Relaxed structures from a DFT study of AlHI2 adsorbed on Cu(111)

They can include metastable forms and reference structures, such as a clean host or a free molecule. Learned potentials proposed many of the starting structures, and made any amorphous part.

A slab (AlCu64HI2), relaxed in rev-vdW-DF2 with the first 32 atoms held:
68
Lattice="10.2041 0 0 -5.102 8.837 0 0 0 22.5" pbc="T T F"
Cu 1.276 0.736 6
Cu 3.826 0.736 6
Cu 6.378 0.736 6
Cu 8.929 0.736 6
Cu 0 2.946 6
Cu 2.551 2.946 6
Cu 5.102 2.946 6
Cu 7.653 2.946 6
Cu -1.276 5.155 6
Cu 1.275 5.155 6
Cu 3.826 5.155 6
Cu 6.378 5.155 6
Cu -2.551 7.364 6
Cu 0 7.364 6
Cu 2.551 7.364 6
Cu 5.102 7.364 6
Cu 0 0 8.083
Cu 2.551 0 8.083
Cu 5.102 0 8.083
Cu 7.653 0 8.083
Cu -1.276 2.209 8.083
Cu 1.275 2.209 8.083
Cu 3.826 2.209 8.083
Cu 6.378 2.209 8.083
Cu -2.551 4.418 8.083
Cu 0 4.418 8.083
Cu 2.551 4.418 8.083
Cu 5.102 4.418 8.083
Cu -3.827 6.628 8.083
Cu -1.276 6.628 8.083
Cu 1.276 6.628 8.083
Cu 3.826 6.628 8.083
Cu -1.296 3.7 10.15
Cu 1.248 3.687 10.133
Cu 3.8 3.7 10.148
Cu -2.576 5.905 10.142
Cu -0.027 5.905 10.142
Cu 2.513 5.903 10.145
Cu 5.07 5.909 10.143
Cu 1.244 8.113 10.147
Cu -0.032 1.498 10.164
Cu 2.514 1.49 10.176
Cu 5.063 1.495 10.159
Cu 7.632 1.487 10.159
Cu 6.331 3.696 10.158
Cu -3.861 8.121 10.155
Cu -1.307 8.133 10.168
Cu 3.797 8.132 10.16
Cu 1.223 0.72 12.217
Cu 6.348 0.741 12.19
Cu 8.865 0.747 12.25
Cu -0.049 3.004 12.232
Cu 2.512 2.997 12.195
Cu 5.094 2.986 12.242
Cu 7.611 2.983 12.187
Cu -1.321 5.189 12.235
Cu 1.229 5.184 12.229
Cu 3.79 5.207 12.198
Cu 6.343 5.189 12.205
Cu -2.588 7.37 12.209
Cu -0.034 7.375 12.21
Cu 2.499 7.377 12.207
Cu 5.054 7.366 12.2
Cu 3.791 0.73 12.252
Al 1.287 3.75 14.258
I 3.833 2.261 14.59
I -0.185 1.355 14.668
H 1.281 4.373 15.717

A slab (AlCu64HI2), relaxed in rev-vdW-DF2 with the first 32 atoms held:
68
Lattice="10.2041 0 0 -5.102 8.837 0 0 0 22.5" pbc="T T F"
Cu 1.276 0.736 6
Cu 3.826 0.736 6
Cu 6.378 0.736 6
Cu 8.929 0.736 6
Cu 0 2.946 6
Cu 2.551 2.946 6
Cu 5.102 2.946 6
Cu 7.653 2.946 6
Cu -1.276 5.155 6
Cu 1.275 5.155 6
Cu 3.826 5.155 6
Cu 6.378 5.155 6
Cu -2.551 7.364 6
Cu 0 7.364 6
Cu 2.551 7.364 6
Cu 5.102 7.364 6
Cu 0 0 8.083
Cu 2.551 0 8.083
Cu 5.102 0 8.083
Cu 7.653 0 8.083
Cu -1.276 2.209 8.083
Cu 1.275 2.209 8.083
Cu 3.826 2.209 8.083
Cu 6.378 2.209 8.083
Cu -2.551 4.418 8.083
Cu 0 4.418 8.083
Cu 2.551 4.418 8.083
Cu 5.102 4.418 8.083
Cu -3.827 6.628 8.083
Cu -1.276 6.628 8.083
Cu 1.276 6.628 8.083
Cu 3.826 6.628 8.083
Cu -0.031 1.49 10.144
Cu 1.245 3.706 10.142
Cu 3.797 3.694 10.133
Cu 2.534 5.906 10.144
Cu 5.079 5.915 10.138
Cu -3.859 8.117 10.149
Cu 3.796 8.113 10.148
Cu 2.532 1.487 10.168
Cu 5.069 1.491 10.162
Cu 7.613 1.497 10.179
Cu -1.308 3.706 10.154
Cu 6.352 3.695 10.16
Cu -2.587 5.9 10.162
Cu -0.045 5.903 10.16
Cu -1.302 8.127 10.158
Cu 1.244 8.13 10.156
Cu 3.758 0.742 12.249
Cu 6.354 0.745 12.249
Cu 1.224 0.757 12.218
Cu 8.903 0.75 12.21
Cu -0.018 2.957 12.193
Cu 2.489 2.985 12.2
Cu 5.033 2.98 12.198
Cu 7.641 2.962 12.225
Cu 1.25 5.182 12.207
Cu 3.791 5.186 12.24
Cu 6.311 5.202 12.225
Cu -2.602 7.401 12.188
Cu -0.032 7.378 12.19
Cu 2.52 7.38 12.21
Cu 5.057 7.396 12.223
Cu -1.3 5.191 12.251
Al 5.05 4.393 14.27
I 5.006 1.487 14.612
I -2.362 4.545 14.707
H 4.502 4.769 15.709

A slab (AlCu64HI2), relaxed in rev-vdW-DF2 with the first 32 atoms held:
68
Lattice="10.2041 0 0 -5.102 8.837 0 0 0 22.5" pbc="T T F"
Cu 1.276 0.736 6
Cu 3.826 0.736 6
Cu 6.378 0.736 6
Cu 8.929 0.736 6
Cu 0 2.946 6
Cu 2.551 2.946 6
Cu 5.102 2.946 6
Cu 7.653 2.946 6
Cu -1.276 5.155 6
Cu 1.275 5.155 6
Cu 3.826 5.155 6
Cu 6.378 5.155 6
Cu -2.551 7.364 6
Cu 0 7.364 6
Cu 2.551 7.364 6
Cu 5.102 7.364 6
Cu 0 0 8.083
Cu 2.551 0 8.083
Cu 5.102 0 8.083
Cu 7.653 0 8.083
Cu -1.276 2.209 8.083
Cu 1.275 2.209 8.083
Cu 3.826 2.209 8.083
Cu 6.378 2.209 8.083
Cu -2.551 4.418 8.083
Cu 0 4.418 8.083
Cu 2.551 4.418 8.083
Cu 5.102 4.418 8.083
Cu -3.827 6.628 8.083
Cu -1.276 6.628 8.083
Cu 1.276 6.628 8.083
Cu 3.826 6.628 8.083
Cu 2.521 1.497 10.142
Cu 5.072 1.485 10.133
Cu 3.81 3.696 10.145
Cu 6.355 3.706 10.138
Cu -2.583 5.907 10.149
Cu 5.072 5.903 10.148
Cu -3.857 8.118 10.144
Cu -0.033 1.497 10.154
Cu 7.628 1.485 10.16
Cu -1.311 3.691 10.161
Cu 1.23 3.694 10.16
Cu -0.026 5.918 10.158
Cu 2.52 5.92 10.156
Cu -1.294 8.114 10.168
Cu 1.242 8.119 10.162
Cu 3.786 8.125 10.179
Cu 1.258 0.748 12.193
Cu 3.764 0.775 12.2
Cu 6.309 0.77 12.198
Cu 8.917 0.753 12.225
Cu 2.526 2.972 12.207
Cu 5.067 2.976 12.241
Cu 7.587 2.992 12.224
Cu -1.326 5.191 12.187
Cu 1.243 5.168 12.19
Cu 3.796 5.171 12.21
Cu 6.333 5.186 12.223
Cu -2.603 7.384 12.218
Cu -0.068 7.369 12.248
Cu 2.528 7.372 12.249
Cu 5.077 7.377 12.21
Cu -0.024 2.981 12.251
Al 6.331 2.182 14.269
I 1.178 8.116 14.612
I -1.082 2.328 14.708
H 5.785 2.561 15.709

A slab (AlCu64HI2), relaxed in rev-vdW-DF2 with the first 32 atoms held:
68
Lattice="10.2041 0 0 -5.102 8.837 0 0 0 22.5" pbc="T T F"
Cu 1.276 0.736 6
Cu 3.826 0.736 6
Cu 6.378 0.736 6
Cu 8.929 0.736 6
Cu 0 2.946 6
Cu 2.551 2.946 6
Cu 5.102 2.946 6
Cu 7.653 2.946 6
Cu -1.276 5.155 6
Cu 1.275 5.155 6
Cu 3.826 5.155 6
Cu 6.378 5.155 6
Cu -2.551 7.364 6
Cu 0 7.364 6
Cu 2.551 7.364 6
Cu 5.102 7.364 6
Cu 0 0 8.083
Cu 2.551 0 8.083
Cu 5.102 0 8.083
Cu 7.653 0 8.083
Cu -1.276 2.209 8.083
Cu 1.275 2.209 8.083
Cu 3.826 2.209 8.083
Cu 6.378 2.209 8.083
Cu -2.551 4.418 8.083
Cu 0 4.418 8.083
Cu 2.551 4.418 8.083
Cu 5.102 4.418 8.083
Cu -3.827 6.628 8.083
Cu -1.276 6.628 8.083
Cu 1.276 6.628 8.083
Cu 3.826 6.628 8.083
Cu 7.633 1.492 10.145
Cu 6.346 3.702 10.139
Cu -2.584 5.906 10.135
Cu -0.028 5.908 10.148
Cu 2.517 5.906 10.144
Cu 5.068 5.916 10.147
Cu -3.86 8.119 10.139
Cu 3.792 8.111 10.135
Cu -0.026 1.517 10.157
Cu 2.515 1.491 10.161
Cu 5.059 1.491 10.162
Cu -1.299 3.7 10.156
Cu 1.244 3.691 10.185
Cu 3.788 3.696 10.152
Cu -1.309 8.131 10.163
Cu 1.25 8.122 10.153
Cu 1.214 0.715 12.195
Cu 3.802 0.747 12.245
Cu 8.884 0.728 12.2
Cu 6.351 0.756 12.207
Cu 2.546 2.99 12.233
Cu 5.079 2.983 12.195
Cu 7.583 2.967 12.201
Cu -1.333 5.216 12.2
Cu 1.242 5.208 12.211
Cu 3.788 5.193 12.204
Cu 6.331 5.182 12.206
Cu -2.598 7.369 12.19
Cu -0.031 7.39 12.213
Cu 2.507 7.383 12.21
Cu 5.052 7.376 12.226
Cu -0.079 3.045 12.271
H -0.08 3.29 13.901
Al -0.067 1.55 14.186
I 2.692 1.505 14.667
I 8.96 0.884 16.285

A slab (AlCu64HI2), relaxed in rev-vdW-DF2 with the first 32 atoms held:
68
Lattice="10.2041 0 0 -5.102 8.837 0 0 0 22.5" pbc="T T F"
Cu 1.276 0.736 6
Cu 3.826 0.736 6
Cu 6.378 0.736 6
Cu 8.929 0.736 6
Cu 0 2.946 6
Cu 2.551 2.946 6
Cu 5.102 2.946 6
Cu 7.653 2.946 6
Cu -1.276 5.155 6
Cu 1.275 5.155 6
Cu 3.826 5.155 6
Cu 6.378 5.155 6
Cu -2.551 7.364 6
Cu 0 7.364 6
Cu 2.551 7.364 6
Cu 5.102 7.364 6
Cu 0 0 8.083
Cu 2.551 0 8.083
Cu 5.102 0 8.083
Cu 7.653 0 8.083
Cu -1.276 2.209 8.083
Cu 1.275 2.209 8.083
Cu 3.826 2.209 8.083
Cu 6.378 2.209 8.083
Cu -2.551 4.418 8.083
Cu 0 4.418 8.083
Cu 2.551 4.418 8.083
Cu 5.102 4.418 8.083
Cu -3.827 6.628 8.083
Cu -1.276 6.628 8.083
Cu 1.276 6.628 8.083
Cu 3.826 6.628 8.083
Cu -0.028 1.488 10.145
Cu 5.063 1.488 10.139
Cu 3.785 3.704 10.149
Cu -2.587 5.916 10.149
Cu 5.07 5.902 10.124
Cu -3.864 8.118 10.14
Cu -1.311 8.121 10.137
Cu 2.515 1.508 10.158
Cu 7.62 1.488 10.155
Cu -1.305 3.704 10.15
Cu 1.25 3.7 10.156
Cu 6.344 3.705 10.152
Cu -0.022 5.905 10.165
Cu 2.514 5.922 10.185
Cu 1.251 8.115 10.161
Cu 3.781 8.116 10.163
Cu 1.231 0.749 12.202
Cu 3.779 0.756 12.203
Cu 6.32 0.794 12.202
Cu 8.901 0.783 12.201
Cu 2.512 2.948 12.242
Cu -0.059 2.957 12.197
Cu 5.08 2.957 12.19
Cu 7.613 2.976 12.219
Cu -1.332 5.177 12.212
Cu 1.203 5.164 12.23
Cu 3.84 5.171 12.194
Cu 6.346 5.179 12.228
Cu -2.591 7.392 12.208
Cu -0.073 7.39 12.2
Cu 5.089 7.372 12.198
Cu 2.461 7.456 12.286
H 2.274 7.57 13.919
Al 3.766 6.671 14.192
I 2.432 4.266 14.679
I 4.951 7.393 16.27
